Relaxed crystal structures

Al2GeSiTe6 (P-31m), relaxed in r2SCAN+rVV10:
{"group": "P-31m", "cell": {"a": 6.857, "c": 6.776}, "sites": [["Al", "2c", "1/3", "2/3", 0], ["Ge", "1b", 0, 0, 0.5], ["Si", "1a", 0, 0, 0], ["Te", "6k", 0.3298, 0, 0.2343]]}

Al2GeSiTe6 (P31m), relaxed in r2SCAN+rVV10:
{"group": "P31m", "cell": {"a": 6.899, "c": 7.157}, "sites": [["Al", "2b", "1/3", "2/3", 0], ["Ge", "1a", 0, 0, 0.1573], ["Si", "1a", 0, 0, 0.8318], ["Te", "3c", 0.3625, 0, 0.2455], ["Te", "3c", 0.6463, 0, 0.7509]]}

Al2GeSiTe6 (P1), relaxed in r2SCAN+rVV10:
{"group": "P1", "cell": {"a": 6.851, "b": 7.166, "c": 7.716, "alpha": 92.2, "beta": 81.94, "gamma": 119.05}, "sites": [["Al", "1a", 0.239, 0.695, 0.119], ["Al", "1a", 0.7631, 0.3395, 0.8914], ["Ge", "1a", 0.9286, 0.0025, 0.1492], ["Si", "1a", 0.0802, 0.0331, 0.848], ["Te", "1a", 0.2155, -0.0126, 0.3181], ["Te", "1a", 0.8525, 0.3265, 0.2186], ["Te", "1a", 0.5553, 0.656, 0.2374], ["Te", "1a", 0.7946, 0.0474, 0.6918], ["Te", "1a", 0.1475, 0.7125, 0.7896], ["Te", "1a", 0.4426, 0.3695, 0.7679]]}

Al2GeSiTe6 (P1), relaxed in r2SCAN+rVV10:
{"group": "P1", "cell": {"a": 7.435, "b": 6.824, "c": 7.121, "alpha": 97.55, "beta": 96.79, "gamma": 106.64}, "sites": [["Al", "1a", 0.821, 0.536, 0.393], ["Al", "1a", 0.392, 0.8014, 0.5189], ["Si", "1a", 0.5489, 0.3825, 0.8189], ["Ge", "1a", -0.2427, 0.9938, 0.0576], ["Te", "1a", 0.5366, 0.2496, 0.1426], ["Te", "1a", 0.1298, 0.5391, 0.2629], ["Te", "1a", 0.7366, 0.8886, 0.4192], ["Te", "1a", 0.2793, 0.1275, 0.5903], ["Te", "1a", 0.8753, 0.4635, 0.7433], ["Te", "1a", 0.4238, 0.6942, 0.8677]]}

Al2GeSiTe6 (Cc), relaxed in r2SCAN+rVV10:
{"group": "Ic", "cell": {"a": 6.708, "b": 10.284, "c": 19.363, "beta": 96.5}, "sites": [["Si", "4a", 0, 0.484, 0.25], ["Al", "4a", 0.0305, 0.4885, 0.0793], ["Al", "4a", 0.0471, 0.5138, 0.4105], ["Ge", "4a", 0.029, 0.0907, 0.079], ["Te", "4a", 0.2867, 0.6107, 0.0086], ["Te", "4a", 0.8192, 0.3421, -0.0134], ["Te", "4a", 0.2233, 0.3467, 0.1776], ["Te", "4a", 0.7765, 0.6081, 0.1535], ["Te", "4a", 0.2303, 0.6375, 0.3197], ["Te", "4a", 0.8028, 0.3659, 0.3319]]}

Al2GeSiTe6 (R3), relaxed in r2SCAN+rVV10:
{"group": "R3", "cell": {"a": 6.898, "c": 21.292}, "sites": [["Al", "3a", 0, 0, 0.334], ["Al", "3a", 0, 0, 0.6666], ["Ge", "3a", 0, 0, 0.0532], ["Si", "3a", 0, 0, 0.9435], ["Te", "9b", 0.3637, 0.0014, 0.0827], ["Te", "9b", 0.6445, -0.0018, 0.9167]]}

Al2GeSiTe6 (R-3), relaxed in r2SCAN+rVV10:
{"group": "R-3", "cell": {"a": 6.898, "c": 42.58}, "sites": [["Al", "6c", 0, 0, 0.3331], ["Al", "6c", 0, 0, 0.1668], ["Si", "6c", 0, 0, 0.0269], ["Ge", "6c", 0, 0, 0.472], ["Te", "18f", 0.3531, -0.002, 0.0414], ["Te", "18f", 0.3631, -0.0013, 0.5417]]}

Al2GeSiTe6 (P-1), relaxed in r2SCAN+rVV10:
{"group": "P-1", "cell": {"a": 13.795, "b": 6.899, "c": 8.133, "alpha": 64.9, "beta": 115.11, "gamma": 120.01}, "sites": [["Al", "2i", 0.4172, 0.6689, 0.0034], ["Al", "2i", 0.0834, 0.3362, 0.0012], ["Ge", "2i", 0.2771, 0.948, 0.1625], ["Si", "2i", 0.2222, 0.0577, 0.8331], ["Te", "2i", 0.4743, 0.9215, 0.2511], ["Te", "2i", 0.2908, 0.2816, 0.2499], ["Te", "2i", 0.1102, 0.5553, 0.251], ["Te", "2i", 0.0314, 0.084, 0.7525], ["Te", "2i", 0.2093, 0.7319, 0.7513], ["Te", "2i", 0.3851, 0.4408, 0.7525]]}

Al2GeSiTe6 (Cm), relaxed in r2SCAN+rVV10:
{"group": "Cm", "cell": {"a": 6.89, "b": 11.941, "c": 7.542, "beta": 107.53}, "sites": [["Al", "4b", 0, 0.3329, 0], ["Ge", "2a", 0.0521, 0, 0.1564], ["Si", "2a", 0.944, 0, 0.8316], ["Te", "2a", 0.718, 0, 0.2448], ["Te", "4b", 0.2624, 0.1815, 0.2441], ["Te", "2a", 0.272, 0, 0.7511], ["Te", "4b", 0.7406, 0.1773, 0.7527]]}

Al2GeSiTe6 (R3), relaxed in r2SCAN+rVV10:
{"group": "R3", "cell": {"a": 6.936, "c": 21.009}, "sites": [["Al", "3a", 0, 0, 0.337], ["Ge", "3a", 0, 0, 0.6739], ["Al", "3a", 0, 0, 0.0632], ["Si", "3a", 0, 0, 0.948], ["Te", "9b", 0.3656, -0.0026, 0.0873], ["Te", "9b", 0.6449, -0.0058, 0.9178]]}

Al2GeSiTe6 (P-1), relaxed in r2SCAN+rVV10:
{"group": "P-1", "cell": {"a": 6.897, "b": 8.132, "c": 11.949, "alpha": 75.83, "beta": 90, "gamma": 64.91}, "sites": [["Al", "2i", 0.001, 0.4985, 0.1658], ["Al", "2i", 0.4998, 0.5008, 0.3321], ["Ge", "2i", 0.0841, 0.3317, 0.5281], ["Si", "2i", 0.4191, 0.6613, 0.9731], ["Te", "2i", 0.1966, 0.7489, 0.1345], ["Te", "2i", 0.1983, 0.7497, 0.7818], ["Te", "2i", 0.2393, 0.7497, 0.4592], ["Te", "2i", 0.2707, 0.2512, 0.0405], ["Te", "2i", 0.3039, 0.2512, 0.7247], ["Te", "2i", 0.3074, 0.2504, 0.3594]]}
